Relaxed surfaces of CaHfS3 (Pnma)

Miller indices refer to the conventional cell with roughly a = 7.0 Å, b = 9.5 Å, c = 6.5 Å. A slab's termination, or an adsorbate's site, needn't be the most stable one. Unless it was free, the lattice is the bulk crystal's, which may come from another functional.

A (101) slab (8 Ca, 8 Hf and 24 S atoms), relaxed in r2SCAN+rVV10:
40
Lattice="9.5248 0 0 0 9.5363 0 0 0 24.6069" pbc="T T F"
S 0.633 1.537 7.457
S 4.13 1.537 7.457
Ca 2.381 3.69 8.067
Ca 2.381 9.233 8.46
S 2.381 6.429 8.853
S 5.262 4.319 9.218
S 9.025 4.319 9.218
S 7.144 1.184 9.513
Hf 4.804 1.874 9.683
Hf 9.483 1.874 9.683
Hf 0.102 6.51 10.126
Hf 4.66 6.51 10.126
S 7.144 6.993 10.356
S 2.381 2.407 10.482
S 0.479 8.96 10.51
S 4.283 8.96 10.51
Ca 7.144 4.428 11.605
Ca 7.144 9.335 11.921
S 5.353 2.336 12.307
S 8.934 2.336 12.307
S 0.591 5.809 12.3
S 4.172 5.809 12.3
Ca 2.381 8.347 12.686
Ca 2.381 3.717 13.001
S 7.144 5.738 14.125
S 5.242 8.722 14.096
S 9.046 8.722 14.096
S 2.381 1.153 14.251
Hf 4.865 1.636 14.481
Hf 9.422 1.636 14.481
Hf 0.041 6.271 14.924
Hf 4.721 6.271 14.924
S 2.381 6.961 15.094
S 0.499 3.827 15.389
S 4.263 3.827 15.389
S 7.144 1.716 15.754
Ca 7.144 8.449 16.147
Ca 7.144 4.455 16.539
S 5.395 6.608 17.149
S 8.892 6.608 17.149

A (101) slab with CO added as an adsorbate (1 C, 8 Ca, 8 Hf, 1 O and 24 S atoms), relaxed in r2SCAN+rVV10 with the first 22 atoms held:
42
Lattice="9.5248 0 0 0 9.5363 0 0 0 24.6069" pbc="T T F"
S 0.633 1.537 6.207
S 4.13 1.537 6.207
Ca 2.381 3.69 6.817
Ca 2.381 9.233 7.21
S 2.381 6.429 7.603
S 5.262 4.319 7.968
S 9.025 4.319 7.968
S 7.144 1.184 8.263
Hf 4.804 1.874 8.433
Hf 9.483 1.874 8.433
Hf 0.102 6.51 8.876
Hf 4.66 6.51 8.876
S 7.144 6.993 9.106
S 2.381 2.407 9.232
S 0.479 8.96 9.26
S 4.283 8.96 9.26
Ca 7.144 4.428 10.355
Ca 7.144 9.335 10.671
S 0.591 5.809 11.05
S 4.172 5.809 11.05
S 5.353 2.336 11.057
S 8.934 2.336 11.057
Ca 2.38 8.329 11.411
Ca 2.353 3.71 11.727
S 5.226 8.722 12.84
S 9.027 8.712 12.82
S 2.39 1.155 12.928
S 7.134 5.747 12.88
Hf 4.858 1.639 13.223
Hf 9.414 1.622 13.287
Hf 0.035 6.286 13.672
Hf 4.702 6.266 13.672
S 2.369 6.993 13.853
S 4.236 3.826 14.136
S 0.49 3.845 14.152
S 7.11 1.722 14.522
Ca 7.115 8.445 14.872
Ca 7.14 4.47 15.292
C 0.772 0.842 15.418
S 5.378 6.608 15.899
S 8.886 6.646 15.898
O 1.289 0.511 16.362

A (101) slab with CO added as an adsorbate (1 C, 8 Ca, 8 Hf, 1 O and 24 S atoms), relaxed in r2SCAN+rVV10 with the first 22 atoms held:
42
Lattice="9.5248 0 0 0 9.5363 0 0 0 24.6069" pbc="T T F"
S 0.633 1.537 6.207
S 4.13 1.537 6.207
Ca 2.381 3.69 6.817
Ca 2.381 9.233 7.21
S 2.381 6.429 7.603
S 5.262 4.319 7.968
S 9.025 4.319 7.968
S 7.144 1.184 8.263
Hf 4.804 1.874 8.433
Hf 9.483 1.874 8.433
Hf 0.102 6.51 8.876
Hf 4.66 6.51 8.876
S 7.144 6.993 9.106
S 2.381 2.407 9.232
S 0.479 8.96 9.26
S 4.283 8.96 9.26
Ca 7.144 4.428 10.355
Ca 7.144 9.335 10.671
S 0.591 5.809 11.05
S 4.172 5.809 11.05
S 5.353 2.336 11.057
S 8.934 2.336 11.057
Ca 2.381 8.345 11.439
Ca 2.381 3.718 11.752
S 5.233 8.718 12.835
S 9.055 8.718 12.835
S 7.144 5.75 12.878
S 2.381 1.154 13.002
Hf 4.865 1.629 13.229
Hf 9.422 1.629 13.229
Hf 0.04 6.264 13.675
Hf 4.722 6.265 13.675
S 2.381 6.95 13.843
S 0.493 3.822 14.145
S 4.27 3.822 14.145
S 7.144 1.697 14.492
Ca 7.144 8.439 14.873
Ca 7.143 4.419 15.293
S 5.386 6.627 15.901
S 8.901 6.627 15.901
C 7.148 4.768 17.927
O 7.151 5.183 18.972
